Relaxed structures from a DFT study of these cases:
- HfCl4 adsorbed on a full inhibitor layer of acetylacetone (enol) (bound by Hacac → C5H7O2* + ½ H2; 3.4 per nm²) on bare TiN(100)
- the reaction HfCl4 → HfCl3* + Cl* at a full inhibitor layer of acetylacetone (enol) (bound by Hacac → C5H7O2* + ½ H2; 3.4 per nm²) on bare TiN(100)
- the reaction [C5H7O2]* + HfCl4 → Cl* + [C5H7O2]HfCl3* at a full inhibitor layer of acetylacetone (enol) (bound by Hacac → C5H7O2* + ½ H2; 3.4 per nm²) on bare TiN(100)
- HfCl4 adsorbed on a full inhibitor layer of acetylacetone (enol) (bound by Hacac → C5H7O2* + ½ H2; 3.4 per nm²), less one molecule per cell, on bare TiN(100)
- the reaction HfCl4 → HfCl3* + Cl* at a full inhibitor layer of acetylacetone (enol) (bound by Hacac → C5H7O2* + ½ H2; 3.4 per nm²), less one molecule per cell, on bare TiN(100)
- the reaction HfCl4 → HfCl4* (between the inhibitors) at a full inhibitor layer of acetylacetone (enol) (bound by Hacac → C5H7O2* + ½ H2; 3.4 per nm²), less one molecule per cell, on bare TiN(100)
- the reaction [C5H7O2]* + HfCl4 → Cl* + [C5H7O2]HfCl3* at a full inhibitor layer of acetylacetone (enol) (bound by Hacac → C5H7O2* + ½ H2; 3.4 per nm²), less one molecule per cell, on bare TiN(100)

They can include metastable forms and reference structures, such as a clean host or a free molecule. Learned potentials proposed many of the starting structures, and made any amorphous part.

A slab (C30Cl4H42HfN80O12Ti80), relaxed in r2SCAN+rVV10 with the first 80 atoms held:
249
Lattice="13.3585 0 0 0 13.3585 0 0 0 30" pbc="T T F"
N 0 0 6
N 6.679 0 6
Ti 4.676 0.668 6
Ti 11.355 0.668 6
N 2.672 1.336 6
N 9.351 1.336 6
Ti 0.668 2.004 6
Ti 7.347 2.004 6
N 5.343 2.672 6
N 12.023 2.672 6
Ti 3.34 3.34 6
Ti 10.019 3.34 6
N 1.336 4.008 6
N 8.015 4.008 6
Ti 6.011 4.676 6
Ti 12.691 4.676 6
N 4.008 5.343 6
N 10.687 5.343 6
Ti 2.004 6.011 6
Ti 8.683 6.011 6
N 0 6.679 6
N 6.679 6.679 6
Ti 4.676 7.347 6
Ti 11.355 7.347 6
N 2.672 8.015 6
N 9.351 8.015 6
Ti 0.668 8.683 6
Ti 7.347 8.683 6
N 5.343 9.351 6
N 12.023 9.351 6
Ti 3.34 10.019 6
Ti 10.019 10.019 6
N 1.336 10.687 6
N 8.015 10.687 6
Ti 6.011 11.355 6
Ti 12.691 11.355 6
N 4.008 12.023 6
N 10.687 12.023 6
Ti 2.004 12.691 6
Ti 8.683 12.691 6
Ti 0 0 8.112
Ti 6.679 0 8.112
N 4.676 0.668 8.112
N 11.355 0.668 8.112
Ti 2.672 1.336 8.112
Ti 9.351 1.336 8.112
N 0.668 2.004 8.112
N 7.347 2.004 8.112
Ti 5.343 2.672 8.112
Ti 12.023 2.672 8.112
N 3.34 3.34 8.112
N 10.019 3.34 8.112
Ti 1.336 4.008 8.112
Ti 8.015 4.008 8.112
N 6.011 4.676 8.112
N 12.691 4.676 8.112
Ti 4.008 5.343 8.112
Ti 10.687 5.343 8.112
N 2.004 6.011 8.112
N 8.683 6.011 8.112
Ti 0 6.679 8.112
Ti 6.679 6.679 8.112
N 4.676 7.347 8.112
N 11.355 7.347 8.112
Ti 2.672 8.015 8.112
Ti 9.351 8.015 8.112
N 0.668 8.683 8.112
N 7.347 8.683 8.112
Ti 5.343 9.351 8.112
Ti 12.023 9.351 8.112
N 3.34 10.019 8.112
N 10.019 10.019 8.112
Ti 1.336 10.687 8.112
Ti 8.015 10.687 8.112
N 6.011 11.355 8.112
N 12.691 11.355 8.112
Ti 4.008 12.023 8.112
Ti 10.687 12.023 8.112
N 2.004 12.691 8.112
N 8.683 12.691 8.112
N 0 0.002 10.24
N 6.678 0.003 10.24
Ti 4.637 0.657 10.218
Ti 11.319 0.66 10.216
Ti 0.702 1.989 10.235
Ti 7.38 2.007 10.226
N 5.35 2.671 10.239
N 12.027 2.673 10.236
Ti 3.335 3.349 10.219
Ti 9.992 3.333 10.224
N 1.339 4.012 10.236
Ti 6.026 4.699 10.23
Ti 12.71 4.7 10.217
N 10.683 5.342 10.234
Ti 2.003 6.036 10.241
Ti 8.662 6.02 10.225
Ti 4.661 7.328 10.246
Ti 11.349 7.356 10.227
Ti 0.692 8.661 10.227
Ti 7.367 8.663 10.227
N 5.34 9.343 10.245
N 12.023 9.354 10.241
Ti 3.311 10.023 10.226
Ti 9.99 10.036 10.221
Ti 6.017 11.35 10.226
Ti 12.695 11.356 10.227
Ti 2.028 12.685 10.219
Ti 8.706 12.684 10.226
N 2.674 1.336 10.269
N 9.351 1.333 10.265
N 8.011 4.011 10.258
N 4.007 5.342 10.263
N 6.67 6.684 10.274
N 13.356 6.686 10.258
N 2.677 8.017 10.281
N 9.354 8.018 10.259
N 1.329 10.687 10.255
N 8.008 10.686 10.26
N 4.014 12.013 10.253
N 10.694 12.019 10.258
Ti 0.005 0.011 12.222
Ti 5.34 2.678 12.211
Ti 12.021 2.674 12.204
Ti 1.35 3.993 12.23
Ti 10.679 5.352 12.211
Ti 5.341 9.344 12.221
Ti 12.021 9.354 12.219
Ti 6.678 13.355 12.216
N 4.704 0.67 12.324
N 11.384 0.676 12.319
N 7.334 1.991 12.344
N 3.339 3.316 12.278
N 10.044 3.351 12.347
N 6.002 4.664 12.3
N 12.681 4.669 12.325
N 1.989 6.005 12.324
N 8.703 6.009 12.298
N 11.347 7.349 12.318
N 0.645 8.693 12.309
N 7.33 8.686 12.299
N 3.346 10.009 12.291
N 10.03 10.019 12.288
N 6.014 11.352 12.314
N 12.687 11.361 12.309
N 1.999 12.709 12.295
N 8.671 12.697 12.304
Ti 2.695 1.323 12.448
Ti 9.358 1.327 12.42
N 0.662 2.013 12.395
Ti 8.028 3.989 12.4
Ti 4.005 5.351 12.405
Ti 6.696 6.664 12.445
Ti 13.346 6.679 12.409
N 4.667 7.352 12.351
Ti 9.356 8.029 12.416
Ti 1.326 10.696 12.398
Ti 8.008 10.688 12.419
Ti 4.002 12.015 12.39
Ti 10.687 12.023 12.409
Ti 2.655 8.033 12.488
O 1.298 10.783 14.321
O 4.048 11.933 14.329
O 9.554 1.246 14.405
O 7.903 4.091 14.355
H 13.212 4.268 14.375
O 6.746 6.659 14.416
O 13.174 6.783 14.438
O 9.341 8.123 14.356
O 2.553 8.18 14.45
O 8.012 10.686 14.363
O 10.748 11.965 14.379
O 2.943 1.281 14.48
Cl 3.842 5.021 14.724
H 5.868 2.305 15.27
H 7.554 1.827 15.432
H 1.057 1.992 15.393
C 7.185 3.943 15.396
C 13.317 4.658 15.382
C 10.215 1.316 15.491
H 12.668 1.986 15.476
H 10.339 3.449 15.484
C 13.135 6.059 15.484
C 4.401 12.195 15.517
C 3.525 1.193 15.61
C 6.508 6.313 15.614
C 9.193 8.258 15.606
C 8.211 10.574 15.612
C 1.392 10.701 15.581
C 11.043 12.301 15.566
C 2.269 8.35 15.681
C 6.812 2.543 15.778
H 5.644 10.48 15.773
H 10.325 6.488 15.921
H 0.32 12.524 15.904
C 0.209 2.264 16.027
H 5.282 8.009 15.975
H 12.239 10.569 15.953
H 7.113 12.37 16.006
C 4.268 0.1 16.095
C 10.894 0.241 16.08
H 2.891 3.188 16.124
C 6.691 5.02 16.128
C 10.204 2.642 16.207
C 8.698 9.414 16.228
C 1.737 9.521 16.244
C 0.21 3.72 16.339
H 2.097 6.316 16.311
C 4.876 11.025 16.326
C 1.149 11.968 16.346
H 2.035 12.6 16.262
C 7.923 11.789 16.448
C 9.58 7.08 16.451
C 5.998 7.392 16.518
H 4.032 10.342 16.456
C 11.512 11.2 16.47
H 8.804 12.435 16.462
C 3.328 2.316 16.601
H 8.712 6.433 16.608
H 3.654 6.986 16.558
C 2.601 7.231 16.623
H 12.395 7.716 16.586
H 9.231 2.806 16.675
H 10.657 10.561 16.698
H 6.626 2.438 16.848
C 12.805 6.727 16.787
H 6.831 8.046 16.789
H 0.247 1.665 16.938
H 10.968 2.699 16.981
H 4.632 0.205 17.111
H 11.294 0.413 17.071
H 4.276 2.607 17.054
H 6.234 4.812 17.087
H 8.72 9.42 17.312
H 1.666 9.538 17.325
H 5.256 11.312 17.304
H 2.684 1.958 17.414
H 12.093 6.131 17.358
H 0.328 6.849 17.413
H 5.554 6.995 17.43
H 9.958 7.38 17.428
H 11.933 11.574 17.4
H 0.958 11.787 17.403
H 7.68 11.53 17.478
O 0.523 4.058 17.599
H 2.35 7.483 17.653
Cl 3.539 4.886 19.136
Hf 1.337 4.163 19.307
Cl 1.246 2.034 20.234
Cl 0.097 5.683 20.553

A slab (C30Cl4H42HfN80O12Ti80, net moment 0.9 μB), relaxed in r2SCAN+rVV10 with the first 80 atoms held:
249
Lattice="13.3585 0 0 0 13.3585 0 0 0 30" pbc="T T F"
N 0 0 6
N 6.679 0 6
Ti 4.676 0.668 6
Ti 11.355 0.668 6
N 2.672 1.336 6
N 9.351 1.336 6
Ti 0.668 2.004 6
Ti 7.347 2.004 6
N 5.343 2.672 6
N 12.023 2.672 6
Ti 3.34 3.34 6
Ti 10.019 3.34 6
N 1.336 4.008 6
N 8.015 4.008 6
Ti 6.011 4.676 6
Ti 12.691 4.676 6
N 4.008 5.343 6
N 10.687 5.343 6
Ti 2.004 6.011 6
Ti 8.683 6.011 6
N 0 6.679 6
N 6.679 6.679 6
Ti 4.676 7.347 6
Ti 11.355 7.347 6
N 2.672 8.015 6
N 9.351 8.015 6
Ti 0.668 8.683 6
Ti 7.347 8.683 6
N 5.343 9.351 6
N 12.023 9.351 6
Ti 3.34 10.019 6
Ti 10.019 10.019 6
N 1.336 10.687 6
N 8.015 10.687 6
Ti 6.011 11.355 6
Ti 12.691 11.355 6
N 4.008 12.023 6
N 10.687 12.023 6
Ti 2.004 12.691 6
Ti 8.683 12.691 6
Ti 0 0 8.112
Ti 6.679 0 8.112
N 4.676 0.668 8.112
N 11.355 0.668 8.112
Ti 2.672 1.336 8.112
Ti 9.351 1.336 8.112
N 0.668 2.004 8.112
N 7.347 2.004 8.112
Ti 5.343 2.672 8.112
Ti 12.023 2.672 8.112
N 3.34 3.34 8.112
N 10.019 3.34 8.112
Ti 1.336 4.008 8.112
Ti 8.015 4.008 8.112
N 6.011 4.676 8.112
N 12.691 4.676 8.112
Ti 4.008 5.343 8.112
Ti 10.687 5.343 8.112
N 2.004 6.011 8.112
N 8.683 6.011 8.112
Ti 0 6.679 8.112
Ti 6.679 6.679 8.112
N 4.676 7.347 8.112
N 11.355 7.347 8.112
Ti 2.672 8.015 8.112
Ti 9.351 8.015 8.112
N 0.668 8.683 8.112
N 7.347 8.683 8.112
Ti 5.343 9.351 8.112
Ti 12.023 9.351 8.112
N 3.34 10.019 8.112
N 10.019 10.019 8.112
Ti 1.336 10.687 8.112
Ti 8.015 10.687 8.112
N 6.011 11.355 8.112
N 12.691 11.355 8.112
Ti 4.008 12.023 8.112
Ti 10.687 12.023 8.112
N 2.004 12.691 8.112
N 8.683 12.691 8.112
N 0 0.002 10.241
N 6.678 0.003 10.24
Ti 4.637 0.657 10.218
Ti 11.319 0.66 10.217
Ti 0.701 1.989 10.236
Ti 7.38 2.007 10.226
N 5.35 2.671 10.238
N 12.027 2.674 10.238
Ti 3.335 3.35 10.218
Ti 9.993 3.333 10.225
N 1.339 4.012 10.236
Ti 6.026 4.699 10.229
Ti 12.712 4.705 10.215
N 10.683 5.343 10.234
Ti 2.001 6.036 10.24
Ti 8.662 6.021 10.225
Ti 4.662 7.328 10.246
Ti 11.351 7.355 10.224
Ti 0.69 8.657 10.225
Ti 7.367 8.663 10.227
N 5.34 9.343 10.244
N 12.023 9.355 10.24
Ti 3.31 10.024 10.226
Ti 9.989 10.036 10.221
Ti 6.018 11.35 10.226
Ti 12.696 11.357 10.227
Ti 2.028 12.685 10.22
Ti 8.706 12.684 10.226
N 2.674 1.336 10.269
N 9.352 1.333 10.266
N 8.011 4.011 10.259
N 4.006 5.342 10.264
N 6.67 6.684 10.274
N 13.356 6.686 10.264
N 2.677 8.018 10.28
N 9.355 8.017 10.26
N 1.329 10.686 10.256
N 8.008 10.686 10.261
N 4.014 12.013 10.253
N 10.694 12.019 10.259
Ti 0.005 0.012 12.223
Ti 5.341 2.677 12.21
Ti 12.021 2.673 12.206
Ti 1.348 3.995 12.23
Ti 10.681 5.353 12.211
Ti 5.342 9.345 12.221
Ti 12.02 9.354 12.217
Ti 6.678 13.355 12.216
N 4.704 0.67 12.322
N 11.384 0.677 12.32
N 7.335 1.991 12.343
N 3.339 3.315 12.275
N 10.045 3.351 12.347
N 6.002 4.664 12.298
N 12.682 4.671 12.319
N 1.99 6.006 12.318
N 8.704 6.01 12.299
N 11.347 7.35 12.311
N 0.643 8.689 12.308
N 7.331 8.686 12.299
N 3.346 10.011 12.29
N 10.03 10.019 12.288
N 6.014 11.353 12.314
N 12.687 11.361 12.309
N 1.999 12.709 12.296
N 8.671 12.697 12.304
Ti 2.695 1.325 12.45
Ti 9.357 1.328 12.422
N 0.662 2.014 12.393
Ti 8.029 3.99 12.401
Ti 4.009 5.349 12.407
Ti 6.695 6.664 12.447
N 4.668 7.351 12.351
Ti 9.352 8.029 12.417
Ti 1.327 10.698 12.399
Ti 8.009 10.689 12.42
Ti 4.002 12.016 12.391
Ti 10.687 12.023 12.41
Ti 13.345 6.682 12.477
Ti 2.658 8.032 12.485
O 1.298 10.778 14.32
O 4.047 11.939 14.329
O 9.549 1.244 14.404
O 7.899 4.093 14.353
H 13.272 4.204 14.393
O 6.742 6.661 14.418
O 13.204 6.719 14.42
O 9.341 8.12 14.353
O 2.558 8.181 14.441
O 8.01 10.681 14.365
O 10.744 11.964 14.379
O 2.945 1.284 14.474
Cl 3.847 5.011 14.717
H 5.859 2.308 15.263
H 7.545 1.826 15.424
H 1.044 1.918 15.441
C 7.179 3.943 15.393
C 13.332 4.602 15.401
C 10.198 1.309 15.498
H 12.655 1.919 15.497
H 10.337 3.44 15.493
C 13.142 5.989 15.492
C 4.394 12.202 15.52
C 3.518 1.2 15.609
C 6.502 6.313 15.615
C 9.191 8.248 15.605
C 8.204 10.562 15.614
C 1.387 10.69 15.58
C 11.026 12.293 15.571
C 2.269 8.341 15.673
C 6.803 2.543 15.771
H 5.629 10.482 15.781
H 10.337 6.487 15.918
H 0.316 12.512 15.906
H 5.29 8.019 15.983
H 12.221 10.559 15.951
H 7.108 12.36 16.009
C 4.259 0.107 16.098
C 10.864 0.228 16.091
C 0.188 2.198 16.06
H 2.842 3.181 16.127
C 6.685 5.019 16.126
C 10.192 2.633 16.215
C 8.69 9.401 16.228
C 1.732 9.508 16.24
H 2.07 6.315 16.307
C 4.862 11.032 16.332
C 1.142 11.954 16.35
H 2.029 12.586 16.273
C 0.189 3.655 16.37
C 9.581 7.068 16.444
H 3.647 6.953 16.515
C 5.994 7.388 16.525
H 4.015 10.353 16.461
C 11.499 11.192 16.471
C 7.91 11.772 16.456
H 8.795 12.414 16.485
C 3.311 2.323 16.597
H 8.716 6.413 16.587
C 2.601 7.219 16.607
H 12.364 7.657 16.55
H 9.219 2.804 16.68
H 10.644 10.554 16.706
H 6.617 2.435 16.841
C 12.803 6.685 16.777
H 6.831 8.029 16.811
H 0.207 1.603 16.974
H 4.261 2.64 17.03
H 10.955 2.685 16.99
H 4.615 0.21 17.116
H 11.256 0.396 17.086
H 6.228 4.809 17.085
H 8.709 9.403 17.312
H 1.657 9.52 17.32
H 5.24 11.318 17.31
H 2.694 1.953 17.424
H 12.105 6.093 17.37
H 0.322 6.86 17.399
H 5.538 6.986 17.428
H 9.947 7.364 17.427
H 11.925 11.566 17.399
H 0.946 11.768 17.405
H 7.655 11.506 17.481
O 0.48 3.997 17.64
H 2.377 7.474 17.642
Cl 3.467 4.894 19.156
Hf 1.272 4.141 19.343
Cl 1.224 2.014 20.284
Cl 0.001 5.655 20.57

A slab (C25Cl4H35HfN80O10Ti80), relaxed in r2SCAN+rVV10 with the first 80 atoms held:
235
Lattice="13.3585 0 0 0 13.3585 0 0 0 30" pbc="T T F"
N 0 0 6
N 6.679 0 6
Ti 4.676 0.668 6
Ti 11.355 0.668 6
N 2.672 1.336 6
N 9.351 1.336 6
Ti 0.668 2.004 6
Ti 7.347 2.004 6
N 5.343 2.672 6
N 12.023 2.672 6
Ti 3.34 3.34 6
Ti 10.019 3.34 6
N 1.336 4.008 6
N 8.015 4.008 6
Ti 6.011 4.676 6
Ti 12.691 4.676 6
N 4.008 5.343 6
N 10.687 5.343 6
Ti 2.004 6.011 6
Ti 8.683 6.011 6
N 0 6.679 6
N 6.679 6.679 6
Ti 4.676 7.347 6
Ti 11.355 7.347 6
N 2.672 8.015 6
N 9.351 8.015 6
Ti 0.668 8.683 6
Ti 7.347 8.683 6
N 5.343 9.351 6
N 12.023 9.351 6
Ti 3.34 10.019 6
Ti 10.019 10.019 6
N 1.336 10.687 6
N 8.015 10.687 6
Ti 6.011 11.355 6
Ti 12.691 11.355 6
N 4.008 12.023 6
N 10.687 12.023 6
Ti 2.004 12.691 6
Ti 8.683 12.691 6
Ti 0 0 8.112
Ti 6.679 0 8.112
N 4.676 0.668 8.112
N 11.355 0.668 8.112
Ti 2.672 1.336 8.112
Ti 9.351 1.336 8.112
N 0.668 2.004 8.112
N 7.347 2.004 8.112
Ti 5.343 2.672 8.112
Ti 12.023 2.672 8.112
N 3.34 3.34 8.112
N 10.019 3.34 8.112
Ti 1.336 4.008 8.112
Ti 8.015 4.008 8.112
N 6.011 4.676 8.112
N 12.691 4.676 8.112
Ti 4.008 5.343 8.112
Ti 10.687 5.343 8.112
N 2.004 6.011 8.112
N 8.683 6.011 8.112
Ti 0 6.679 8.112
Ti 6.679 6.679 8.112
N 4.676 7.347 8.112
N 11.355 7.347 8.112
Ti 2.672 8.015 8.112
Ti 9.351 8.015 8.112
N 0.668 8.683 8.112
N 7.347 8.683 8.112
Ti 5.343 9.351 8.112
Ti 12.023 9.351 8.112
N 3.34 10.019 8.112
N 10.019 10.019 8.112
Ti 1.336 10.687 8.112
Ti 8.015 10.687 8.112
N 6.011 11.355 8.112
N 12.691 11.355 8.112
Ti 4.008 12.023 8.112
Ti 10.687 12.023 8.112
N 2.004 12.691 8.112
N 8.683 12.691 8.112
N 0.001 0.001 10.243
N 6.678 0.005 10.243
Ti 4.641 0.662 10.223
Ti 11.32 0.652 10.227
Ti 0.699 2.005 10.228
Ti 7.376 2.01 10.232
N 5.342 2.674 10.239
N 12.022 2.668 10.236
Ti 3.31 3.335 10.236
Ti 9.991 3.33 10.231
Ti 6.042 4.693 10.224
Ti 12.722 4.682 10.215
N 4.007 5.341 10.247
N 10.688 5.338 10.24
Ti 1.981 6.022 10.23
Ti 8.656 5.999 10.214
Ti 4.672 7.35 10.233
Ti 11.378 7.341 10.222
N 9.359 8.014 10.234
Ti 0.694 8.675 10.226
Ti 7.343 8.656 10.206
N 12.03 9.35 10.237
N 5.34 9.351 10.239
Ti 3.321 10.03 10.228
Ti 10.027 10.048 10.209
N 8.01 10.689 10.236
Ti 5.99 11.361 10.223
Ti 12.697 11.35 10.231
Ti 2.031 12.681 10.23
Ti 8.712 12.706 10.22
N 2.671 1.334 10.269
N 9.351 1.338 10.27
N 1.336 4.01 10.263
N 8.013 4.006 10.261
N -0.001 6.684 10.259
N 6.672 6.681 10.257
N 2.678 8.015 10.266
N 1.333 10.687 10.266
N 4.01 12.019 10.264
N 10.695 12.021 10.26
Ti 5.337 2.674 12.214
Ti 12.012 2.669 12.209
Ti 10.683 5.348 12.221
Ti 4.008 5.356 12.231
Ti 9.351 8.017 12.208
Ti 5.353 9.346 12.224
Ti 12.02 9.353 12.221
Ti 8.021 10.683 12.21
Ti 13.355 13.345 12.219
Ti 6.68 13.352 12.219
N 4.699 0.675 12.327
N 11.377 0.67 12.333
N 0.651 1.996 12.332
N 7.328 1.995 12.342
N 5.986 4.675 12.321
N 12.663 4.674 12.296
N 2.017 6.006 12.318
N 8.708 6.024 12.32
N 4.682 7.345 12.34
N 11.332 7.352 12.347
N 0.656 8.684 12.297
N 7.362 8.703 12.331
N 3.359 10.012 12.302
N 10.013 9.995 12.339
N 12.689 11.351 12.331
N 1.989 12.692 12.309
N 8.662 12.68 12.325
Ti 2.669 1.327 12.429
Ti 9.354 1.329 12.435
N 3.352 3.353 12.369
N 10.035 3.353 12.359
Ti 1.338 4.001 12.388
Ti 8.022 4.004 12.393
Ti 0.011 6.679 12.392
Ti 6.702 6.679 12.401
Ti 2.681 8.023 12.43
Ti 1.343 10.681 12.43
N 6.038 11.345 12.353
Ti 4.006 12.021 12.417
Ti 10.681 12.021 12.417
O 2.747 1.256 14.415
O 9.463 1.28 14.423
O 0.994 4.135 14.397
O 7.753 4.162 14.376
O 6.754 6.825 14.41
O 13.245 6.753 14.399
O 2.632 8.059 14.379
O 1.341 10.624 14.375
O 4.039 12.039 14.376
O 10.617 11.975 14.382
H 12.06 2.172 14.747
H 5.448 2.402 14.841
H 0.404 1.789 15.076
C 13.32 3.893 15.095
H 7.093 1.874 15.204
C 6.812 4.005 15.215
C 12.944 2.454 15.342
C 12.542 6.254 15.333
H 11.052 7.766 15.421
C 6.33 2.604 15.469
C 6.316 6.42 15.53
C 9.774 1.168 15.649
C 3.215 1.255 15.598
C 12.498 4.891 15.649
C 2.244 8.068 15.589
C 1.302 10.397 15.623
C 10.528 12.133 15.638
C 4.269 12.335 15.586
H 3.127 3.383 15.799
H 9.711 3.29 15.889
C 6.207 5.071 15.896
H 1.764 6.035 15.938
H 5.848 10.934 15.872
H 5.141 8.141 15.979
H 13.334 12.029 16.009
C 11.71 7.231 16.112
H 11.621 10.345 16.066
C 3.918 0.195 16.185
H 3.454 6.41 16.178
C 1.67 9.182 16.222
C 2.444 6.788 16.348
C 10.214 13.344 16.264
H 12.639 2.297 16.379
C 2.961 2.495 16.413
H 11.769 4.576 16.384
H 9.896 10.251 16.399
C 4.95 11.27 16.399
C 9.611 2.398 16.507
H 5.99 2.461 16.495
C 5.878 7.503 16.476
H 4.281 10.407 16.479
C 10.774 10.903 16.469
C 0.835 11.542 16.476
H 1.633 12.291 16.528
H 12.379 7.977 16.552
H 1.908 2.529 16.709
H 6.742 8.133 16.705
H 5.615 4.835 16.773
H 8.611 2.419 16.949
H 11.118 6.76 16.895
H 4.21 0.327 17.22
H 10.313 0.015 17.342
H 10.332 2.412 17.326
H 3.578 2.532 17.31
H 1.498 9.097 17.287
H 2.263 6.897 17.417
H 5.463 7.116 17.405
H 5.217 11.608 17.399
H 10.948 11.134 17.519
H 0.581 11.234 17.49
Cl 13.231 0.759 18.733
Cl 0.822 4.402 18.887
Hf 1.011 2.362 19.949
Cl 3.229 1.752 20.186
Cl 0.049 2.523 22.037
